Relaxed point defects in Ba2Ca2Bi2S (I4/mmm)

Each is one defect in a periodic cell, named by the atoms that it adds and removes. Nearby atoms may have rearranged, and its site needn't be the most stable one. Unless it was free, the lattice is the bulk crystal's, which may come from another functional.

Ca in place of one Bi atom (Ba16Bi15Ca17S8, charge -1, atomic moments summing to 0.5 μB), loosely relaxed in r2SCAN+rVV10:
56
Lattice="-10.5252 0 0 0 -10.5252 0 -5.2626 -5.2626 18.176" pbc="T T T"
S -5.266 -10.523 0.008
Ca -2.636 -10.515 0.032
Ca -10.532 -7.891 0.032
Ca -5.264 -7.887 0.009
Ca -2.638 -5.261 0.011
S -0.002 -5.261 0.009
Ca -10.52 -2.632 0.012
Ca -7.895 -0.004 0.012
Bi -7.882 -7.868 2.25
Bi -7.874 -2.651 2.246
Bi -2.656 -2.641 2.25
Bi -2.666 -7.858 2.251
Ba -10.534 -10.514 3.108
Ba -5.294 -5.232 3.091
Ba -5.291 -10.533 3.198
Ba -10.514 -5.234 3.198
Ba -2.731 -7.792 5.83
Ba -7.795 -7.782 5.905
Ba -2.743 -2.73 5.905
Ba -7.887 -2.637 5.925
Ca -10.557 -10.493 6.68
Bi -5.278 -10.524 6.807
Bi -5.265 -5.259 6.766
Bi -10.525 -5.246 6.806
S -13.104 -7.945 9.033
Ca -5.233 -7.875 9.048
S -7.86 -7.894 9.095
Ca -7.826 -5.263 9.056
Ca -2.645 -5.292 9.051
S -13.153 -2.663 9.095
Ca -5.259 -2.702 9.056
S -7.874 -2.648 9.148
Ca -2.834 -10.567 9.205
Ca -7.737 -10.537 9.194
Ca -10.482 -7.689 9.206
Ca -10.511 -2.787 9.194
Bi -10.526 -10.522 11.278
Bi -5.228 -5.297 11.375
Bi -5.256 -10.534 11.456
Bi -10.515 -5.268 11.457
Ba -13.172 -13.195 12.246
Ba -13.163 -7.887 12.239
Ba -7.852 -7.876 12.246
Ba -7.867 -13.182 12.26
Ba -10.525 -10.524 14.997
Ba -5.261 -10.528 15.046
Ba -10.524 -5.266 15.045
Ba -5.265 -5.262 14.997
Bi -13.158 -13.162 15.848
Bi -13.156 -7.894 15.838
Bi -7.886 -7.891 15.849
Bi -7.887 -13.164 15.855
S -10.526 -10.523 18.091
S -5.265 -5.262 18.124
Ca -13.154 -10.524 18.167
Ca -10.527 -7.896 18.168

Ca in place of one Bi atom (Ba16Bi15Ca17S8, charge +2, atomic moments summing to 0.2 μB), loosely relaxed in r2SCAN+rVV10:
56
Lattice="-10.5252 0 0 0 -10.5252 0 -5.2626 -5.2626 18.176" pbc="T T T"
S -5.26 -10.523 0.007
S -10.523 -5.263 0.007
Bi -7.886 -7.889 2.278
Bi -2.634 -7.891 2.277
Bi -7.892 -2.632 2.279
Bi -2.636 -2.639 2.277
Ba -5.263 -5.263 3.038
Ba -10.523 -10.525 3.097
Ba -5.263 -10.525 3.128
Ba -10.524 -5.262 3.129
Ba -2.736 -7.79 5.836
Ba -7.799 -2.727 5.841
Ba -7.779 -7.778 5.857
Ba -2.746 -2.745 5.857
Bi -5.254 -10.526 6.799
Bi -10.524 -5.27 6.799
Bi -5.262 -5.264 6.763
Ca -10.536 -10.519 7.308
S -7.937 -13.11 9.002
S -13.104 -7.943 9.003
S -7.907 -7.909 9.006
S -2.613 -2.615 9.006
Ca -5.247 -7.801 9.06
Ca -2.723 -5.275 9.061
Ca -7.796 -5.25 9.063
Ca -5.271 -2.73 9.064
Ca -7.536 -10.511 9.29
Ca -2.989 -10.539 9.302
Ca -10.508 -7.536 9.302
Ca -10.535 -2.987 9.291
Bi -10.525 -10.524 11.013
Bi -5.261 -5.265 11.356
Bi -5.264 -10.526 11.513
Bi -10.524 -5.26 11.513
Ba -13.185 -13.189 12.254
Ba -7.874 -13.176 12.256
Ba -13.185 -7.865 12.259
Ba -7.862 -7.867 12.254
Ba -10.525 -10.524 14.938
Ba -5.269 -5.257 15.026
Ba -5.26 -10.528 15.072
Ba -10.524 -5.267 15.073
Bi -13.149 -13.155 15.831
Bi -7.896 -13.155 15.838
Bi -13.15 -7.901 15.835
Bi -7.898 -7.902 15.831
Ca -10.529 -13.156 18.145
Ca -13.155 -10.531 18.145
S -10.524 -10.522 18.082
Ca -7.89 -10.523 18.145
Ca -10.521 -7.89 18.144
Ca -15.782 -13.154 18.169
Ca -5.266 -7.898 18.159
Ca -13.151 -5.26 18.158
Ca -7.895 -5.268 18.169
S -5.259 -5.265 18.153

One S vacancy (Ba32Bi32Ca32S15, charge +1, atomic moments summing to 0.2 μB), relaxed in r2SCAN+rVV10:
111
Lattice="-10.5252 -10.5252 0 10.5252 -10.5252 0 0 0 18.176" pbc="T T T"
Ca 0.001 -18.477 0
Ca -2.627 -15.788 0
S 0.001 -15.831 0
Ca 2.629 -15.788 0
Ca -5.265 -13.153 -0.001
Ca 0.001 -13.171 0
Ca 5.266 -13.153 0.001
Ca -7.955 -10.525 -0.001
S -5.307 -10.525 0
Ca -2.647 -10.525 0
S 0.001 -10.525 0
Ca 2.648 -10.525 0
S 5.308 -10.525 0
Ca 7.956 -10.525 0.001
Ca -5.265 -7.897 -0.001
Ca 0.001 -7.879 0
Ca 5.266 -7.897 0.001
S -5.262 -5.262 0
Ca -2.627 -5.261 0
Ca 2.629 -5.261 0
S 5.263 -5.262 0
S 0.001 -5.219 0
Ca 0.001 -2.573 0
Bi -2.572 -18.474 2.278
Bi -2.639 -13.167 2.299
Bi 2.645 -13.166 2.3
Bi -7.947 -7.947 2.277
Bi -2.639 -7.883 2.299
Bi 2.645 -7.883 2.3
Bi -2.572 -2.576 2.278
Bi 2.579 -2.578 2.277
Ba -5.261 -15.787 3.153
Ba 0.002 -15.789 3.158
Ba -10.523 -10.525 3.246
Ba -5.264 -10.525 3.157
Ba 0.002 -10.525 3.153
Ba 5.267 -10.525 3.158
Ba -5.261 -5.263 3.153
Ba 0.002 -5.261 3.158
Ba 2.635 -18.413 5.937
Ba -2.63 -13.153 5.934
Ba 2.627 -13.153 5.935
Ba -2.629 -7.897 5.934
Ba 2.627 -7.897 5.934
Ba 7.887 -7.889 5.938
Ba -2.638 -2.636 5.938
Ba 2.635 -2.637 5.937
Bi -0.002 -15.79 6.78
Bi 5.261 -15.788 6.774
Bi -5.268 -10.525 6.779
Bi -0.002 -10.525 6.782
Bi 5.263 -10.525 6.78
Bi 10.522 -10.525 6.794
Bi -0.002 -5.26 6.779
Bi 5.26 -5.263 6.774
Ca 0 -18.413 9.088
Ca -2.63 -15.787 9.088
Ca 2.63 -15.787 9.088
Ca -5.262 -13.155 9.088
S -2.632 -13.157 9.088
Ca 0 -13.154 9.088
S 2.632 -13.157 9.088
Ca 5.262 -13.155 9.088
Ca -7.888 -10.525 9.087
Ca -2.629 -10.525 9.088
Ca 2.629 -10.525 9.088
Ca 7.888 -10.525 9.089
S -7.894 -7.894 9.088
Ca -5.262 -7.895 9.088
S -2.632 -7.893 9.088
Ca 0 -7.896 9.088
S 2.632 -7.893 9.088
Ca 5.262 -7.895 9.088
S 7.894 -7.894 9.088
Ca -2.63 -5.263 9.088
Ca 2.63 -5.263 9.088
S -2.631 -2.631 9.088
Ca 0 -2.638 9.088
S 2.631 -2.631 9.088
Bi -5.26 -15.788 11.402
Bi 0.002 -15.79 11.397
Bi -10.522 -10.525 11.382
Bi -5.263 -10.525 11.396
Bi 0.002 -10.525 11.394
Bi 5.268 -10.525 11.397
Bi -5.26 -5.263 11.402
Bi 0.002 -5.26 11.396
Ba -2.634 -18.413 12.239
Ba -7.887 -13.161 12.238
Ba -2.626 -13.153 12.242
Ba 2.63 -13.153 12.242
Ba -7.887 -7.889 12.238
Ba -2.626 -7.897 12.241
Ba 2.63 -7.897 12.242
Ba -2.634 -2.637 12.239
Ba -0.002 0 14.931
Ba -0.001 -15.788 15.018
Ba -5.266 -10.525 15.018
Ba -0.001 -10.525 15.023
Ba 5.264 -10.525 15.019
Ba -5.264 -5.262 15.023
Ba -0.001 -5.261 15.018
Ba 5.262 -5.263 15.023
Bi 2.573 -18.474 15.898
Bi -2.644 -13.166 15.877
Bi 2.64 -13.166 15.877
Bi -2.644 -7.883 15.876
Bi 2.64 -7.883 15.877
Bi 7.947 -7.947 15.899
Bi -2.578 -2.578 15.899
Bi 2.573 -2.576 15.898

One interstitial Ca atom (Ba32Bi32Ca33S16, charge +2), relaxed in r2SCAN+rVV10:
113
Lattice="-10.5252 -10.5252 0 10.5252 -10.5252 0 0 0 18.176" pbc="T T T"
S -5.255 -10.509 0.013
S -0.006 -10.508 0.013
S 5.27 -10.541 0.013
S -0.006 -0.016 0.013
Ca -2.631 -5.263 0.137
Bi 2.567 -18.455 2.272
Bi -7.825 -13.122 2.272
Bi -2.628 -13.128 2.309
Bi 2.567 -13.12 2.271
Bi 2.7 -7.928 2.272
Bi 7.897 -7.921 2.31
Bi -2.63 -7.779 2.452
Bi -2.63 -2.746 2.452
Ba -5.21 -15.788 3.135
Ba -0.048 -15.788 3.136
Ba 4.747 -15.788 3.054
Ba -10.492 -10.502 3.149
Ba -5.292 -10.548 3.149
Ba 0.033 -10.548 3.15
Ba 5.234 -10.502 3.149
Ba 0.519 -5.262 3.055
Ca -2.633 -5.262 4.543
Ba -7.874 -13.125 5.939
Ba 2.609 -13.126 5.939
Ba -7.916 -7.924 5.939
Ba 2.651 -7.925 5.939
Ba -2.631 -18.371 5.951
Ba -2.631 -13.204 5.952
Ba 7.893 -12.64 6.034
Ba -2.632 -8.41 6.035
Bi -5.15 -5.262 6.636
Bi -0.121 -5.262 6.636
Bi 0.034 -20.984 6.819
Bi 0.024 -15.788 6.777
Bi -5.304 -10.591 6.818
Bi 0.034 -10.591 6.819
Bi 5.222 -10.46 6.819
Bi 5.236 -5.262 6.778
Ca -2.634 -5.262 8.951
S -2.631 -18.409 9.1
Ca 0.006 -18.4 9.107
Ca -2.633 -15.788 9.12
Ca 2.626 -15.788 9.099
Ca -5.268 -13.173 9.106
S -2.631 -13.166 9.1
Ca 0.006 -13.176 9.107
S 2.647 -13.163 9.076
Ca 5.27 -13.135 9.119
S 7.894 -13.139 9.105
Ca -7.896 -10.525 9.122
Ca 2.629 -10.525 9.122
S -7.879 -7.887 9.076
Ca -5.255 -7.915 9.119
S -2.631 -7.911 9.105
Ca -0.007 -7.912 9.117
S 2.616 -7.887 9.076
Ca 5.257 -7.877 9.106
Ca 2.644 -5.262 9.1
Ca -0.007 -2.613 9.117
S 2.616 -2.638 9.077
Ca -2.628 -10.55 9.25
Ca 7.897 -10.5 9.25
Bi -0.006 -5.262 11.348
Bi 0.013 -15.788 11.388
Bi -10.514 -10.523 11.406
Bi -5.268 -10.528 11.406
Bi 0.011 -10.527 11.406
Bi 5.257 -10.522 11.406
Bi -5.252 -5.262 11.351
Bi 5.256 -5.262 11.388
Ba 2.635 -18.411 12.249
Ba 2.635 -13.163 12.249
Ba 2.632 -7.886 12.248
Ba 2.632 -2.639 12.248
Ba -2.629 -18.397 12.265
Ba -2.629 -13.179 12.265
Ba -2.629 -7.86 12.26
Ba -2.629 -2.665 12.26
Ba -5.239 -15.788 15
Ba -0.024 -15.787 15
Ba -5.257 -10.523 15.016
Ba -0.009 -10.523 15.017
Ba 5.268 -10.527 15.016
Ba 10.517 -10.527 15.017
Ba -5.229 -5.262 15.004
Ba -0.036 -5.263 15.004
Bi -7.893 -13.148 15.86
Bi -2.634 -13.146 15.877
Bi 2.625 -13.148 15.86
Bi -7.9 -7.902 15.86
Bi -2.633 -7.885 15.914
Bi 2.633 -7.902 15.86
Bi 7.891 -7.904 15.877
Bi -2.633 -2.639 15.914
Ca 2.605 -15.786 18.016
Ca 2.658 -5.262 18.014
Ca -2.631 -15.788 18.147
Ca 5.245 -13.164 18.148
Ca -7.894 -10.526 18.144
Ca 2.632 -10.525 18.144
Ca -5.282 -7.885 18.148
Ca 0.02 -7.885 18.149
Ca 0.018 -2.639 18.148
Ca -0.016 -18.426 18.159
S -5.252 -15.787 18.164
S -0.011 -15.787 18.163
S 5.245 -15.787 18.16
Ca -5.243 -13.15 18.159
Ca -0.018 -13.149 18.159
Ca -2.631 -10.532 18.165
Ca 7.894 -10.516 18.164
Ca 5.28 -7.9 18.159
S 0.018 -5.262 18.16

One S vacancy (Ba32Bi32Ca32S15, charge +2), relaxed in r2SCAN+rVV10:
111
Lattice="-10.5252 -10.5252 0 10.5252 -10.5252 0 0 0 18.176" pbc="T T T"
Ca 0.001 -18.43 0.001
Ca -2.628 -15.776 0.002
S 0.001 -15.811 0.001
Ca 2.629 -15.776 0.001
Ca -5.253 -13.152 0.001
Ca 0.001 -13.161 0.001
Ca 5.254 -13.152 0
S -5.288 -10.524 0.004
Ca -2.638 -10.524 0.002
S 0.001 -10.524 0
Ca 2.639 -10.524 -0.001
Ca 7.91 -10.524 0.007
Ca -5.253 -7.896 0.001
Ca 0.001 -7.887 0
Ca 5.254 -7.896 0
S -5.262 -5.261 0.001
Ca -2.628 -5.272 0
Ca 2.629 -5.272 -0.001
S 5.263 -5.261 0
S 0.001 -5.238 0
Ca 0.001 -2.618 0
Bi -2.643 -13.171 2.302
Bi 2.652 -13.172 2.301
Bi 7.976 -13.072 2.257
Bi -7.974 -7.974 2.262
Bi 7.976 -7.976 2.258
Bi -2.642 -7.876 2.302
Bi 2.652 -7.876 2.302
Bi 2.551 -2.549 2.262
Ba -5.262 -15.783 3.155
Ba 0.004 -15.772 3.166
Ba -5.253 -10.524 3.166
Ba 0.002 -10.524 3.157
Ba 5.251 -10.524 3.165
Ba -5.261 -5.265 3.155
Ba 0.003 -5.276 3.165
Ba 0 0 3.314
Ba -2.627 -13.149 5.935
Ba 2.623 -13.15 5.936
Ba -7.878 -7.878 5.947
Ba -2.627 -7.901 5.935
Ba 2.623 -7.9 5.935
Ba 7.875 -7.875 5.944
Ba -2.65 -2.65 5.943
Ba 2.647 -2.647 5.948
Bi -0.003 -15.79 6.779
Bi -5.268 -10.525 6.78
Bi -0.003 -10.525 6.786
Bi 5.262 -10.525 6.779
Bi -5.265 -5.263 6.774
Bi -0.003 -5.26 6.778
Bi 5.26 -5.262 6.774
Bi 0.002 0 6.822
Ca 0 -18.392 9.089
Ca -2.629 -15.786 9.089
Ca 2.63 -15.786 9.089
Ca -5.261 -13.153 9.088
S -2.632 -13.157 9.089
Ca 0 -13.153 9.089
S 2.632 -13.157 9.089
Ca 5.261 -13.153 9.088
Ca -7.871 -10.525 9.091
Ca -2.628 -10.525 9.088
Ca 2.628 -10.525 9.088
Ca 7.872 -10.525 9.085
S -7.894 -7.894 9.09
Ca -5.261 -7.897 9.088
S -2.632 -7.893 9.088
Ca 0 -7.898 9.088
S 2.632 -7.893 9.088
Ca 5.261 -7.897 9.089
S 7.894 -7.894 9.087
Ca -2.63 -5.264 9.088
Ca 2.63 -5.264 9.088
Ca 0 -2.658 9.088
S -2.631 -2.631 9.087
S 2.631 -2.631 9.09
Bi -5.26 -15.788 11.402
Bi 0.003 -15.79 11.399
Bi -5.262 -10.525 11.398
Bi 0.003 -10.525 11.391
Bi 5.269 -10.525 11.397
Bi 10.523 -10.525 11.355
Bi -5.26 -5.261 11.403
Bi 0.004 -5.26 11.397
Ba -2.622 -13.149 12.241
Ba 2.628 -13.148 12.242
Ba -7.875 -7.875 12.233
Ba -2.623 -7.9 12.24
Ba 2.628 -7.901 12.241
Ba 7.879 -7.878 12.229
Ba -2.647 -2.647 12.229
Ba 2.651 -2.65 12.233
Ba -10.524 -10.524 14.863
Ba -0.002 -15.772 15.011
Ba 5.262 -15.784 15.022
Ba -5.249 -10.524 15.012
Ba -0.001 -10.525 15.02
Ba 5.253 -10.525 15.01
Ba -0.003 -5.277 15.01
Ba 5.263 -5.266 15.022
Bi -2.65 -13.172 15.875
Bi 2.644 -13.172 15.875
Bi -7.975 -13.073 15.919
Bi -7.974 -7.976 15.92
Bi 7.975 -7.974 15.915
Bi -2.651 -7.877 15.875
Bi 2.645 -7.877 15.874
Bi -2.55 -2.55 15.914
Ca -7.909 -10.524 18.17
S 5.29 -10.524 18.173

One Ca vacancy (Ba32Bi32Ca31S16, charge -2), relaxed in r2SCAN+rVV10:
111
Lattice="-10.5252 -10.5252 0 10.5252 -10.5252 0 0 0 18.176" pbc="T T T"
S 0.001 -20.839 0
Ca -2.605 -16.114 0
Ca 2.607 -16.114 0
S 0.001 -15.998 0
Ca 0.001 -13.306 0
Ca -5.263 -13.156 0
Ca 5.265 -13.156 0
Ca -2.621 -10.605 0
S 0.001 -10.59 0
Ca 2.624 -10.605 0
S -5.264 -10.524 0
S 5.266 -10.524 0
Ca -7.919 -10.199 0
Ca 7.921 -10.2 0
Ca -5.083 -7.893 0
Ca 0.001 -7.894 0
Ca 5.086 -7.893 0
S -5.263 -5.263 0
S 5.265 -5.263 0
Ca -2.62 -5.182 0
S 0.001 -5.196 0
Ca 2.622 -5.182 0
Ca 0.002 -2.48 0
Bi -2.622 -13.194 2.308
Bi 2.63 -13.194 2.308
Bi -7.896 -13.118 2.309
Bi 7.904 -13.117 2.308
Bi -2.568 -7.894 2.302
Bi 2.575 -7.894 2.303
Bi -7.659 -7.894 2.44
Bi 7.667 -7.894 2.439
Ba 0.003 -20.876 3.065
Ba 0.003 -15.957 3.065
Ba 0.002 -10.567 3.132
Ba 0.002 -5.22 3.132
Ba -5.227 -10.543 3.153
Ba 5.233 -10.542 3.154
Ba -5.227 -5.244 3.154
Ba 5.233 -5.245 3.154
Ba -2.614 -13.186 5.918
Ba 2.611 -13.186 5.919
Ba -7.913 -13.127 5.918
Ba 7.91 -13.126 5.919
Ba -7.858 -7.895 5.941
Ba -2.63 -7.893 5.926
Ba 2.626 -7.893 5.926
Ba 7.857 -7.895 5.941
Bi -0.002 -21.038 6.778
Bi -0.002 -15.8 6.777
Bi -5.251 -10.532 6.796
Bi -0.002 -10.528 6.783
Bi 5.246 -10.532 6.796
Bi -5.252 -5.255 6.795
Bi -0.002 -5.26 6.783
Bi 5.248 -5.255 6.796
Ca 0 -18.42 9.088
Ca -2.636 -15.789 9.088
Ca 2.637 -15.789 9.087
S -7.896 -13.152 9.088
Ca -5.262 -13.157 9.088
S -2.628 -13.16 9.088
Ca 0 -13.163 9.088
S 2.629 -13.16 9.088
Ca 5.263 -13.158 9.088
Ca -7.891 -10.524 9.087
Ca -2.631 -10.529 9.087
Ca 2.631 -10.529 9.088
Ca 7.891 -10.524 9.088
S -7.887 -7.894 9.088
Ca -5.254 -7.892 9.088
S -2.626 -7.893 9.088
Ca 0 -7.895 9.088
S 2.627 -7.893 9.088
Ca 5.255 -7.892 9.087
S 7.888 -7.894 9.088
Ca -2.634 -5.259 9.087
Ca 2.634 -5.259 9.088
S -2.629 -2.627 9.088
Ca 0 -2.622 9.088
Bi 0.003 -21.038 11.398
Bi 0.003 -15.8 11.398
Bi -5.246 -10.533 11.379
Bi 0.003 -10.528 11.393
Bi 5.252 -10.532 11.38
Bi -5.247 -5.255 11.38
Bi 0.003 -5.26 11.392
Bi 5.253 -5.255 11.38
Ba -7.855 -7.895 12.234
Ba -2.625 -7.893 12.25
Ba 2.631 -7.893 12.249
Ba 7.859 -7.895 12.234
Ba -2.61 -13.186 12.258
Ba 2.615 -13.186 12.257
Ba -7.909 -13.126 12.258
Ba 7.914 -13.127 12.257
Ba -0.001 -10.567 15.044
Ba -5.231 -10.542 15.022
Ba 5.229 -10.543 15.022
Ba -5.231 -5.245 15.022
Ba -0.001 -5.22 15.043
Ba 5.229 -5.244 15.022
Ba -0.001 -20.877 15.111
Ba -0.001 -15.958 15.111
Bi -7.664 -7.894 15.736
Bi 7.661 -7.894 15.736
Bi -2.628 -13.194 15.868
Bi 2.624 -13.194 15.869
Bi -7.902 -13.117 15.867
Bi 7.899 -13.117 15.868
Bi -2.573 -7.894 15.873
Bi 2.57 -7.894 15.873

One Ba vacancy (Ba31Bi32Ca32S16, charge -2), relaxed in r2SCAN+rVV10:
111
Lattice="-10.5252 -10.5252 0 10.5252 -10.5252 0 0 0 18.176" pbc="T T T"
Ca -2.636 -15.806 0.011
S 0.001 -15.809 0.022
Ca 2.638 -15.809 0.013
Ca -5.282 -13.161 0.01
Ca 5.281 -13.162 0.013
S -5.284 -10.524 0.022
Ca -2.64 -10.525 -0.002
S 5.285 -10.525 0.022
Ca -5.28 -7.887 0.013
Ca 5.284 -7.888 0.011
Ca -2.636 -5.24 0.013
S 0.001 -5.24 0.022
Ca 2.638 -5.243 0.011
S 0.001 0.001 0.013
Ca 0 -18.456 0.281
Ca -7.93 -10.522 0.283
Ca 7.932 -10.527 0.282
Ca 0.003 -2.593 0.282
Bi -2.735 -18.313 2.313
Bi -7.783 -13.261 2.314
Bi -2.608 -13.135 2.305
Bi 2.614 -13.135 2.306
Bi -2.607 -7.914 2.306
Bi 2.614 -7.914 2.305
Bi -7.784 -7.788 2.314
Bi -2.735 -2.736 2.314
Ba 0.002 -10.525 3.149
Ba -5.26 -15.787 3.161
Ba 0.001 -15.75 3.169
Ba -5.225 -10.525 3.169
Ba 5.23 -10.524 3.17
Ba -5.261 -5.262 3.161
Ba 0.003 -5.3 3.169
Ba 2.502 -18.545 5.876
Ba -2.648 -13.17 5.927
Ba 2.643 -13.17 5.927
Ba 8.016 -13.032 5.877
Ba 8.017 -8.018 5.877
Ba -2.648 -7.88 5.927
Ba 2.643 -7.88 5.927
Ba 2.501 -2.504 5.876
Bi -0.003 -15.795 6.788
Bi 5.26 -15.787 6.785
Bi -5.274 -10.524 6.789
Bi -0.003 -10.525 6.787
Bi 5.267 -10.525 6.789
Bi -0.004 -5.255 6.787
Bi 5.26 -5.263 6.783
Bi 10.521 -10.525 6.896
Ca 0 -18.436 9.122
Ca -2.641 -15.793 9.056
Ca 2.639 -15.793 9.057
Ca -5.269 -13.165 9.055
S -2.633 -13.157 9.089
Ca -0.001 -13.16 9.091
S 2.632 -13.157 9.09
Ca 5.268 -13.165 9.057
Ca -7.91 -10.525 9.121
Ca -2.637 -10.525 9.092
Ca 2.635 -10.525 9.092
Ca 7.91 -10.525 9.122
S -7.894 -7.893 9.083
Ca -5.269 -7.884 9.057
S -2.633 -7.892 9.09
Ca -0.001 -7.889 9.091
S 2.632 -7.892 9.089
Ca 5.268 -7.885 9.055
S 7.893 -7.894 9.083
Ca -2.641 -5.256 9.057
Ca 2.639 -5.256 9.055
S -2.632 -2.631 9.083
Ca -0.001 -2.614 9.122
S 2.631 -2.631 9.082
Bi -5.26 -15.787 11.389
Bi 0.002 -15.786 11.403
Bi -5.259 -10.525 11.404
Bi 0.002 -10.525 11.397
Bi 5.263 -10.525 11.404
Bi -5.26 -5.262 11.39
Bi 0.002 -5.264 11.403
Bi -10.522 -10.525 11.454
Ba -2.636 -13.163 12.249
Ba 2.639 -13.163 12.25
Ba -2.636 -7.887 12.25
Ba 2.639 -7.887 12.25
Ba -2.632 -18.416 12.254
Ba -7.889 -13.158 12.254
Ba -7.89 -7.891 12.255
Ba -2.633 -2.634 12.255
Ba 5.261 -15.787 15.03
Ba -0.001 -10.525 15.025
Ba 5.261 -5.262 15.028
Ba -0.001 -15.855 15.061
Ba -5.331 -10.524 15.061
Ba 5.328 -10.525 15.061
Ba -0.002 -5.194 15.061
Ba -0.002 0 15.125
Bi 2.634 -18.414 15.884
Bi -2.629 -13.151 15.871
Bi 2.624 -13.151 15.872
Bi 7.885 -13.161 15.882
Bi -2.629 -7.898 15.872
Bi 2.624 -7.898 15.871
Bi 7.887 -7.888 15.882
Bi 2.633 -2.636 15.883
S -5.262 -5.262 18.148
S 5.263 -5.262 18.146
Ca 0.001 -13.165 18.173
S 0.001 -10.525 18.17
Ca 2.641 -10.524 18.174
Ca 0 -7.884 18.173
